Relaxed structures: Pm-3m SrMg(110) on R-3c Al2O3(0001)

4 cells of SrMg(110) on 5 of Al2O3(0001), with [001] along [10-10]; the film is strained by +0.4% and −1.6% in the plane and +0.4% along its normal. The learned potential PET-MAD placed the film on the substrate, for up to three pairs of terminations. DFT then relaxed up to 6 Å on each side of the interface, with the rest of the substrate held and the rest of the film rigid, and the same atoms of each slab alone.

The interface (80 Al, 16 Mg, 120 O and 16 Sr atoms), relaxed in r2SCAN+rVV10:
232
Lattice="0 8.2256 0 -11.8726 -4.1128 0 0 0 40.32" pbc="T T F"
Al -7.123 -1.37 6.558
Al -9.498 2.742 6.558
Al -4.748 2.742 6.558
Al 0.001 2.742 6.558
Al -2.374 6.855 6.558
O -11.069 -2.845 6.751
O -8.802 -1.332 6.751
O -4.053 -1.332 6.751
O -10.998 0.062 6.751
O -6.249 0.062 6.751
O -1.5 0.062 6.751
O -8.694 1.268 6.751
O -3.945 1.268 6.751
O -11.176 2.781 6.751
O -6.427 2.781 6.751
O -1.678 2.781 6.751
O -8.623 4.175 6.751
O -3.874 4.175 6.751
O -6.32 5.381 6.751
O -1.571 5.381 6.751
Al -9.498 -2.743 7.634
Al -7.123 1.37 7.634
Al -2.374 1.37 7.634
Al -4.749 5.483 7.634
Al 0 5.483 7.634
Al -9.498 0 7.897
Al -4.749 0 7.897
Al 0 0 7.897
Al -7.123 4.112 7.897
Al -2.374 4.112 7.897
O -8.02 -2.742 8.899
O -10.239 -1.463 8.897
O -5.489 -1.463 8.897
O -7.861 0.089 8.898
O -3.112 0.089 8.898
O -10.395 1.371 8.899
O -5.646 1.371 8.899
O -0.896 1.371 8.899
O -7.864 2.649 8.897
O -3.115 2.649 8.897
O -10.235 4.202 8.898
O -5.486 4.202 8.898
O -0.737 4.202 8.898
O -3.271 5.484 8.899
O -0.74 6.762 8.897
Al -7.123 -1.372 9.773
Al -9.498 2.741 9.773
Al -4.749 2.741 9.773
Al 0 2.741 9.773
Al -2.374 6.854 9.773
Al -9.498 -2.742 10.229
Al -7.124 1.371 10.229
Al -2.375 1.371 10.229
Al -4.749 5.484 10.229
Al 0 5.484 10.229
O -11.145 -2.631 11.075
O -8.578 -1.371 11.075
O -11.145 -0.111 11.075
O -6.396 -0.111 11.075
O -1.647 -0.111 11.075
O -8.771 1.482 11.075
O -4.022 1.482 11.075
O -10.953 2.742 11.075
O -6.203 2.742 11.075
O -1.454 2.742 11.075
O -8.771 4.001 11.075
O -4.022 4.001 11.075
O -6.396 5.595 11.075
O -1.647 5.595 11.075
O -3.829 6.855 11.075
Al -9.498 0 11.913
Al -4.749 0 11.913
Al 0 0 11.913
Al -7.124 4.113 11.913
Al -2.374 4.113 11.913
Al -7.124 -1.371 12.396
Al -9.498 2.742 12.396
Al -4.749 2.742 12.396
Al 0 2.742 12.396
Al -2.374 6.855 12.396
O -10.225 -1.259 13.234
O -5.476 -1.259 13.234
O -8.044 0 13.234
O -3.295 0 13.234
O -10.225 1.26 13.234
O -5.476 1.26 13.234
O -0.727 1.259 13.234
O -7.851 2.853 13.234
O -3.102 2.853 13.234
O -10.418 4.113 13.234
O -5.669 4.113 13.234
O -0.92 4.113 13.234
O -7.851 5.372 13.234
O -3.102 5.372 13.234
O -0.727 6.966 13.234
Al -9.498 -2.742 14.072
Al -7.124 1.371 14.072
Al -2.374 1.371 14.072
Al -4.749 5.484 14.072
Al 0 5.484 14.072
Al -9.498 0 14.554
Al -4.749 0 14.554
Al 0 0 14.554
Al -7.124 4.113 14.554
Al -2.374 4.113 14.554
O -10.953 -2.742 15.392
O -8.771 -1.482 15.392
O -11.145 0.111 15.392
O -6.396 0.111 15.392
O -1.647 0.111 15.392
O -8.578 1.371 15.392
O -3.829 1.371 15.392
O -11.145 2.631 15.392
O -6.396 2.63 15.392
O -1.647 2.631 15.392
O -8.771 4.224 15.392
O -4.022 4.224 15.392
O -6.203 5.484 15.392
O -1.454 5.484 15.392
O -4.022 6.743 15.392
Al -7.124 -1.371 16.23
Al -9.498 2.742 16.23
Al -4.749 2.742 16.23
Al 0 2.742 16.23
Al -2.374 6.855 16.23
Al -9.498 -2.742 16.713
Al -7.124 1.371 16.713
Al -2.374 1.371 16.713
Al -4.749 5.484 16.713
Al 0 5.484 16.713
O -7.851 -2.631 17.551
O -10.418 -1.371 17.551
O -5.669 -1.371 17.551
O -7.851 -0.111 17.551
O -3.102 -0.111 17.551
O -10.225 1.482 17.551
O -5.476 1.482 17.551
O -0.727 1.482 17.551
O -8.044 2.742 17.551
O -3.295 2.742 17.551
O -10.225 4.001 17.551
O -5.476 4.001 17.551
O -0.727 4.001 17.551
O -3.102 5.595 17.551
O -0.92 6.855 17.551
Al -9.515 -0.03 18.38
Al -4.746 -0.001 18.404
Al -0.024 0.03 18.403
Al -7.077 4.113 18.411
Al -2.381 4.118 18.404
Al -9.492 2.74 18.714
Al -7.11 -1.37 18.886
Al -4.739 2.728 18.896
Al -0.025 2.753 18.894
Al -2.378 6.848 18.891
O -11.135 -2.838 19.726
O -8.781 -1.26 19.705
O -4.026 -1.288 19.728
O -10.953 0.011 19.711
O -6.221 -0.002 19.712
O -1.434 0.012 19.714
O -3.997 1.246 19.717
O -1.672 2.826 19.718
O -6.407 2.851 19.729
O -3.853 4.12 19.733
O -6.415 5.36 19.735
O -1.632 5.376 19.709
O -8.776 1.376 19.782
O -10.998 2.811 19.808
O -8.681 4.046 19.817
Al -9.515 -2.687 20.722
Al -7.069 1.355 20.725
Al -2.392 1.378 20.703
Al -4.74 5.476 20.711
Al -0.043 5.45 20.76
Al -9.52 -0.039 20.977
Al -4.723 -0.034 21.019
Al -0.04 0.076 21.048
Al -2.4 4.087 21.017
Al -7.087 4.13 21.071
Al -9.532 2.77 21.178
O -7.931 0.075 21.843
O -5.622 1.292 21.826
O -0.809 4.195 21.835
O -0.685 6.827 21.8
O -7.993 -2.747 21.896
O -10.221 -1.416 21.915
O -5.454 -1.449 21.9
O -3.12 0.057 21.894
O -10.314 1.335 21.866
O -0.88 1.395 21.931
O -7.901 2.704 21.89
O -3.144 2.672 21.909
O -10.283 4.211 21.879
O -5.517 4.191 21.929
O -3.236 5.442 21.897
Al -7.095 -1.326 22.539
Al -4.833 2.665 22.527
Al -2.274 6.812 22.477
Al -0.003 2.839 22.553
Sr -8.809 1.28 23.837
Sr -9.495 -2.992 23.985
Sr -2.428 1.368 23.991
Sr -4.549 5.38 24.042
Mg -1.019 6.59 25.096
Mg -11.857 -0.539 25.349
Mg -5.545 2.158 25.308
Mg -6.876 -0.862 25.468
Mg -10.185 2.564 26.944
Mg -4.144 -0.762 27.213
Mg -9.769 -0.857 27.47
Mg -3.916 2.926 27.694
Sr -7.006 4.945 27.846
Sr -0.819 0.988 27.87
Sr -1.192 5.122 28.143
Sr -7.031 1.064 28.169
Sr -9.966 -3.099 30.838
Sr -9.966 1.014 30.838
Sr -4.03 1.014 30.838
Sr -4.03 5.127 30.838
Mg -6.992 -1.042 30.934
Mg -6.992 3.071 30.934
Mg -1.056 3.071 30.934
Mg -1.056 7.184 30.934
Mg -9.971 -1.041 33.667
Mg -4.035 -1.041 33.667
Mg -9.971 3.072 33.667
Mg -4.035 3.072 33.667
Sr -7 1.017 33.852
Sr -1.064 1.017 33.852
Sr -7 5.13 33.852
Sr -1.064 5.13 33.852

The strained slab of Pm-3m SrMg(110) alone (16 Mg and 16 Sr atoms), relaxed in r2SCAN+rVV10:
32
Lattice="0 8.2256 0 -11.8726 -4.1128 0 0 0 22.4" pbc="T T F"
Sr -9.971 -3.148 6.725
Sr -9.971 0.965 6.725
Sr -4.035 0.965 6.725
Sr -4.035 5.078 6.725
Mg -7.005 -1.093 6.95
Mg -7.005 3.02 6.95
Mg -1.069 3.02 6.95
Mg -1.069 7.133 6.95
Mg -9.965 -1.094 9.621
Mg -4.029 -1.094 9.621
Mg -9.965 3.019 9.621
Mg -4.029 3.019 9.621
Sr -7 0.963 9.778
Sr -1.064 0.963 9.778
Sr -7 5.075 9.778
Sr -1.064 5.075 9.778
Sr -9.969 -3.15 12.661
Sr -9.969 0.963 12.661
Sr -4.032 0.963 12.661
Sr -4.032 5.075 12.661
Mg -6.995 -1.093 12.758
Mg -6.995 3.019 12.758
Mg -1.058 3.019 12.758
Mg -1.058 7.132 12.758
Mg -9.974 -1.092 15.49
Mg -4.037 -1.092 15.49
Mg -9.974 3.02 15.49
Mg -4.037 3.02 15.49
Sr -7.003 0.965 15.675
Sr -1.067 0.965 15.675
Sr -7.003 5.078 15.675
Sr -1.067 5.078 15.675
